Relaxed structures from a DFT study of HCl adsorbed on Ru(0001), with a full layer of H in fcc hollows

They can include metastable forms and reference structures, such as a clean host or a free molecule. Learned potentials proposed many of the starting structures, and made any amorphous part.

A slab (ClH17Ru64), relaxed in r2SCAN+rVV10 with the first 32 atoms held:
82
Lattice="10.788 0 0 -5.394 9.3427 0 0 0 24" pbc="T T F"
Ru 0 1.557 5
Ru 2.697 1.557 5
Ru 5.394 1.557 5
Ru 8.091 1.557 5
Ru -1.349 3.893 5
Ru 1.349 3.893 5
Ru 4.045 3.893 5
Ru 6.743 3.893 5
Ru -2.697 6.229 5
Ru 0 6.229 5
Ru 2.697 6.229 5
Ru 5.394 6.229 5
Ru -4.045 8.564 5
Ru -1.349 8.564 5
Ru 1.349 8.564 5
Ru 4.045 8.564 5
Ru 1.349 0.779 7.126
Ru 4.045 0.779 7.126
Ru 6.743 0.779 7.126
Ru 9.44 0.779 7.126
Ru 0 3.114 7.126
Ru 2.697 3.114 7.126
Ru 5.394 3.114 7.126
Ru 8.091 3.114 7.126
Ru -1.349 5.45 7.126
Ru 1.349 5.45 7.126
Ru 4.045 5.45 7.126
Ru 6.743 5.45 7.126
Ru -2.697 7.786 7.126
Ru 0 7.786 7.126
Ru 2.697 7.786 7.126
Ru 5.394 7.786 7.126
Ru 0.005 1.554 9.232
Ru 2.702 1.555 9.233
Ru 5.399 1.554 9.232
Ru 8.096 1.555 9.232
Ru -1.343 3.89 9.233
Ru 1.353 3.89 9.233
Ru 4.05 3.89 9.233
Ru 6.748 3.89 9.232
Ru -2.692 6.226 9.232
Ru 0.005 6.226 9.233
Ru 2.702 6.226 9.233
Ru 5.399 6.226 9.232
Ru -4.04 8.561 9.232
Ru -1.343 8.561 9.232
Ru 1.354 8.561 9.233
Ru 4.051 8.561 9.232
Ru 1.357 0.776 11.338
Ru 4.055 0.775 11.336
Ru 6.75 0.775 11.337
Ru 9.444 0.776 11.335
Ru 0.008 3.11 11.338
Ru 2.705 3.11 11.338
Ru 5.402 3.11 11.337
Ru 8.098 3.11 11.337
Ru -1.34 5.446 11.338
Ru 1.356 5.446 11.337
Ru 4.053 5.446 11.337
Ru 6.75 5.442 11.335
Ru -2.687 7.78 11.337
Ru 0.008 7.781 11.338
Ru 2.705 7.781 11.337
Ru 5.401 7.781 11.339
H -1.339 2.33 12.373
H 1.359 2.327 12.376
H 4.057 2.33 12.373
H 6.753 2.33 12.373
H -2.687 4.665 12.373
H 0.01 4.665 12.373
H 2.708 4.666 12.373
H 5.404 4.664 12.373
H -4.039 6.995 12.367
H -1.339 7.002 12.375
H 1.359 7.002 12.373
H 4.06 7.004 12.376
H -5.39 9.337 12.367
H -2.681 9.342 12.367
H 0.011 9.337 12.373
H 2.706 9.338 12.373
H -4.206 8.522 14.085
Cl -3.993 8.537 15.354

A slab (ClH17Ru64), relaxed in r2SCAN+rVV10 with the first 32 atoms held:
82
Lattice="10.788 0 0 -5.394 9.3427 0 0 0 24" pbc="T T F"
Ru 0 1.557 5
Ru 2.697 1.557 5
Ru 5.394 1.557 5
Ru 8.091 1.557 5
Ru -1.349 3.893 5
Ru 1.349 3.893 5
Ru 4.045 3.893 5
Ru 6.743 3.893 5
Ru -2.697 6.229 5
Ru 0 6.229 5
Ru 2.697 6.229 5
Ru 5.394 6.229 5
Ru -4.045 8.564 5
Ru -1.349 8.564 5
Ru 1.349 8.564 5
Ru 4.045 8.564 5
Ru 1.349 0.779 7.126
Ru 4.045 0.779 7.126
Ru 6.743 0.779 7.126
Ru 9.44 0.779 7.126
Ru 0 3.114 7.126
Ru 2.697 3.114 7.126
Ru 5.394 3.114 7.126
Ru 8.091 3.114 7.126
Ru -1.349 5.45 7.126
Ru 1.349 5.45 7.126
Ru 4.045 5.45 7.126
Ru 6.743 5.45 7.126
Ru -2.697 7.786 7.126
Ru 0 7.786 7.126
Ru 2.697 7.786 7.126
Ru 5.394 7.786 7.126
Ru 0.005 1.555 9.233
Ru 2.702 1.555 9.233
Ru 5.399 1.554 9.233
Ru 8.096 1.554 9.233
Ru -1.343 3.89 9.232
Ru 1.353 3.89 9.233
Ru 4.051 3.89 9.232
Ru 6.747 3.89 9.231
Ru -2.692 6.226 9.232
Ru 0.005 6.225 9.233
Ru 2.702 6.226 9.233
Ru 5.399 6.226 9.231
Ru -4.04 8.562 9.232
Ru -1.344 8.562 9.233
Ru 1.354 8.562 9.231
Ru 4.05 8.562 9.232
Ru 1.356 0.774 11.338
Ru 4.053 0.774 11.338
Ru 6.75 0.774 11.337
Ru 9.447 0.775 11.338
Ru 0.008 3.111 11.338
Ru 2.705 3.11 11.338
Ru 5.401 3.11 11.337
Ru 8.099 3.107 11.335
Ru -1.338 5.446 11.336
Ru 1.356 5.445 11.338
Ru 4.053 5.445 11.337
Ru 6.749 5.445 11.34
Ru -2.688 7.784 11.336
Ru 0.008 7.782 11.337
Ru 2.704 7.782 11.337
Ru 5.399 7.784 11.335
H -1.339 2.33 12.374
H 1.359 2.33 12.373
H 4.056 2.331 12.374
H 6.753 2.328 12.373
H 0.01 4.666 12.376
H 2.708 4.667 12.374
H 5.411 4.67 12.376
H 8.094 4.662 12.367
H -1.332 7.005 12.369
H 1.359 7.002 12.373
H 4.054 7.002 12.372
H 6.745 6.997 12.366
H -5.384 9.336 12.374
H -2.687 9.336 12.376
H 0.01 9.337 12.373
H 2.707 9.337 12.373
H -3.023 6.022 14.101
Cl -2.719 6.221 15.336

A slab (ClH17Ru64), relaxed in r2SCAN+rVV10 with the first 32 atoms held:
82
Lattice="10.788 0 0 -5.394 9.3427 0 0 0 24" pbc="T T F"
Ru 0 1.557 5
Ru 2.697 1.557 5
Ru 5.394 1.557 5
Ru 8.091 1.557 5
Ru -1.349 3.893 5
Ru 1.349 3.893 5
Ru 4.045 3.893 5
Ru 6.743 3.893 5
Ru -2.697 6.229 5
Ru 0 6.229 5
Ru 2.697 6.229 5
Ru 5.394 6.229 5
Ru -4.045 8.564 5
Ru -1.349 8.564 5
Ru 1.349 8.564 5
Ru 4.045 8.564 5
Ru 1.349 0.779 7.126
Ru 4.045 0.779 7.126
Ru 6.743 0.779 7.126
Ru 9.44 0.779 7.126
Ru 0 3.114 7.126
Ru 2.697 3.114 7.126
Ru 5.394 3.114 7.126
Ru 8.091 3.114 7.126
Ru -1.349 5.45 7.126
Ru 1.349 5.45 7.126
Ru 4.045 5.45 7.126
Ru 6.743 5.45 7.126
Ru -2.697 7.786 7.126
Ru 0 7.786 7.126
Ru 2.697 7.786 7.126
Ru 5.394 7.786 7.126
Ru 0.005 1.555 9.233
Ru 2.702 1.554 9.233
Ru 5.399 1.554 9.233
Ru 8.097 1.554 9.233
Ru -1.344 3.89 9.233
Ru 1.354 3.89 9.233
Ru 4.05 3.89 9.231
Ru 6.748 3.89 9.231
Ru -2.692 6.226 9.232
Ru 0.005 6.225 9.233
Ru 2.702 6.226 9.232
Ru 5.399 6.226 9.231
Ru -4.041 8.562 9.233
Ru -1.343 8.562 9.231
Ru 1.353 8.562 9.231
Ru 4.051 8.562 9.232
Ru 1.356 0.774 11.338
Ru 4.053 0.774 11.337
Ru 6.75 0.774 11.337
Ru 9.448 0.774 11.338
Ru 0.008 3.11 11.337
Ru 2.705 3.11 11.337
Ru 5.402 3.106 11.335
Ru 8.099 3.11 11.337
Ru -1.34 5.445 11.338
Ru 1.356 5.445 11.337
Ru 4.052 5.445 11.338
Ru 6.752 5.445 11.338
Ru -2.688 7.783 11.336
Ru 0.007 7.782 11.337
Ru 2.703 7.783 11.336
Ru 5.402 7.784 11.336
H -1.339 2.33 12.373
H 1.359 2.33 12.373
H 4.056 2.328 12.373
H 6.753 2.329 12.373
H -2.69 4.668 12.375
H 0.01 4.666 12.374
H 2.711 4.669 12.376
H 5.403 4.664 12.369
H -4.026 7.001 12.366
H -1.337 7.002 12.373
H 1.358 7.002 12.372
H 4.046 7 12.365
H -5.384 9.337 12.376
H -2.687 9.337 12.374
H 0.01 9.337 12.373
H 2.707 9.337 12.374
H 5.345 6.026 14.095
Cl 5.402 6.403 15.324

A slab (ClH17Ru64), relaxed in rev-vdW-DF2 with the first 32 atoms held:
82
Lattice="10.8452 0 0 -5.4226 9.3922 0 0 0 24.1272" pbc="T T F"
Ru 0 1.565 5.027
Ru 2.711 1.565 5.027
Ru 5.423 1.565 5.027
Ru 8.134 1.565 5.027
Ru -1.356 3.914 5.027
Ru 1.356 3.914 5.027
Ru 4.066 3.914 5.027
Ru 6.779 3.914 5.027
Ru -2.711 6.262 5.027
Ru 0 6.262 5.027
Ru 2.711 6.262 5.027
Ru 5.423 6.262 5.027
Ru -4.066 8.609 5.027
Ru -1.356 8.609 5.027
Ru 1.356 8.609 5.027
Ru 4.066 8.609 5.027
Ru 1.356 0.783 7.164
Ru 4.066 0.783 7.164
Ru 6.779 0.783 7.164
Ru 9.49 0.783 7.164
Ru 0 3.131 7.164
Ru 2.711 3.131 7.164
Ru 5.423 3.131 7.164
Ru 8.134 3.131 7.164
Ru -1.356 5.479 7.164
Ru 1.356 5.479 7.164
Ru 4.066 5.479 7.164
Ru 6.779 5.479 7.164
Ru -2.711 7.827 7.164
Ru 0 7.827 7.164
Ru 2.711 7.827 7.164
Ru 5.423 7.827 7.164
Ru 0.005 1.563 9.28
Ru 2.716 1.563 9.281
Ru 5.428 1.563 9.28
Ru 8.139 1.563 9.281
Ru -1.35 3.911 9.281
Ru 1.361 3.911 9.281
Ru 4.072 3.911 9.281
Ru 6.783 3.91 9.28
Ru -2.706 6.259 9.28
Ru 0.005 6.259 9.281
Ru 2.716 6.259 9.281
Ru 5.427 6.259 9.28
Ru -4.062 8.607 9.28
Ru -1.35 8.607 9.281
Ru 1.361 8.607 9.281
Ru 4.072 8.607 9.28
Ru 1.363 0.78 11.396
Ru 4.075 0.78 11.395
Ru 6.785 0.779 11.396
Ru 9.493 0.781 11.393
Ru 0.007 3.127 11.396
Ru 2.718 3.127 11.396
Ru 5.43 3.127 11.396
Ru 8.141 3.127 11.396
Ru -1.349 5.475 11.396
Ru 1.363 5.475 11.396
Ru 4.074 5.475 11.396
Ru 6.785 5.472 11.394
Ru -2.702 7.822 11.395
Ru 0.007 7.823 11.396
Ru 2.718 7.823 11.396
Ru 5.429 7.822 11.397
H -1.347 2.343 12.441
H 1.365 2.341 12.442
H 4.077 2.343 12.44
H 6.787 2.343 12.44
H -2.702 4.691 12.441
H 0.009 4.691 12.44
H 2.721 4.691 12.441
H 5.432 4.69 12.44
H -4.06 7.033 12.435
H -1.348 7.04 12.442
H 1.365 7.04 12.44
H 4.08 7.041 12.442
H -5.419 9.387 12.434
H -2.697 9.391 12.436
H 0.009 9.387 12.441
H 2.72 9.388 12.44
H -4.322 8.584 14.177
Cl -4.142 8.573 15.463

A slab (ClH17Ru64), relaxed in vdW-DF2 with the first 32 atoms held:
82
Lattice="11.1785 0 0 -5.5893 9.6809 0 0 0 24.8688" pbc="T T F"
Ru 0 1.613 5.181
Ru 2.795 1.613 5.181
Ru 5.589 1.613 5.181
Ru 8.384 1.613 5.181
Ru -1.398 4.034 5.181
Ru 1.398 4.034 5.181
Ru 4.191 4.034 5.181
Ru 6.987 4.034 5.181
Ru -2.795 6.455 5.181
Ru 0 6.455 5.181
Ru 2.795 6.455 5.181
Ru 5.589 6.455 5.181
Ru -4.191 8.874 5.181
Ru -1.398 8.874 5.181
Ru 1.398 8.874 5.181
Ru 4.191 8.874 5.181
Ru 1.398 0.807 7.384
Ru 4.191 0.807 7.384
Ru 6.987 0.807 7.384
Ru 9.782 0.807 7.384
Ru 0 3.227 7.384
Ru 2.795 3.227 7.384
Ru 5.589 3.227 7.384
Ru 8.384 3.227 7.384
Ru -1.398 5.647 7.384
Ru 1.398 5.647 7.384
Ru 4.191 5.647 7.384
Ru 6.987 5.647 7.384
Ru -2.795 8.068 7.384
Ru 0 8.068 7.384
Ru 2.795 8.068 7.384
Ru 5.589 8.068 7.384
Ru 0.006 1.611 9.565
Ru 2.8 1.611 9.566
Ru 5.595 1.61 9.566
Ru 8.39 1.61 9.567
Ru -1.392 4.031 9.566
Ru 1.403 4.031 9.566
Ru 4.197 4.031 9.566
Ru 6.992 4.03 9.565
Ru -2.789 6.451 9.566
Ru 0.006 6.451 9.566
Ru 2.8 6.451 9.566
Ru 5.595 6.451 9.566
Ru -4.186 8.871 9.565
Ru -1.392 8.871 9.566
Ru 1.403 8.871 9.566
Ru 4.197 8.871 9.565
Ru 1.405 0.805 11.745
Ru 4.199 0.803 11.746
Ru 6.992 0.803 11.747
Ru 9.785 0.805 11.745
Ru 0.007 3.224 11.746
Ru 2.801 3.224 11.747
Ru 5.596 3.224 11.747
Ru 8.39 3.224 11.747
Ru -1.391 5.644 11.747
Ru 1.404 5.644 11.747
Ru 4.198 5.644 11.746
Ru 6.993 5.643 11.746
Ru -2.786 8.063 11.745
Ru 0.006 8.064 11.747
Ru 2.801 8.064 11.747
Ru 5.595 8.062 11.745
H 2.801 0 12.765
H -1.392 2.417 12.768
H 1.404 2.414 12.77
H 4.199 2.417 12.768
H 6.992 2.417 12.768
H -2.789 4.838 12.769
H 0.006 4.837 12.768
H 2.801 4.837 12.768
H 5.595 4.837 12.768
H -4.189 7.255 12.765
H -1.391 7.257 12.77
H 1.404 7.258 12.768
H 4.201 7.258 12.769
H -5.58 9.676 12.767
H 0.006 9.678 12.769
H 2.801 9.679 12.769
H -4.898 9.282 14.751
Cl -4.435 9.002 15.925
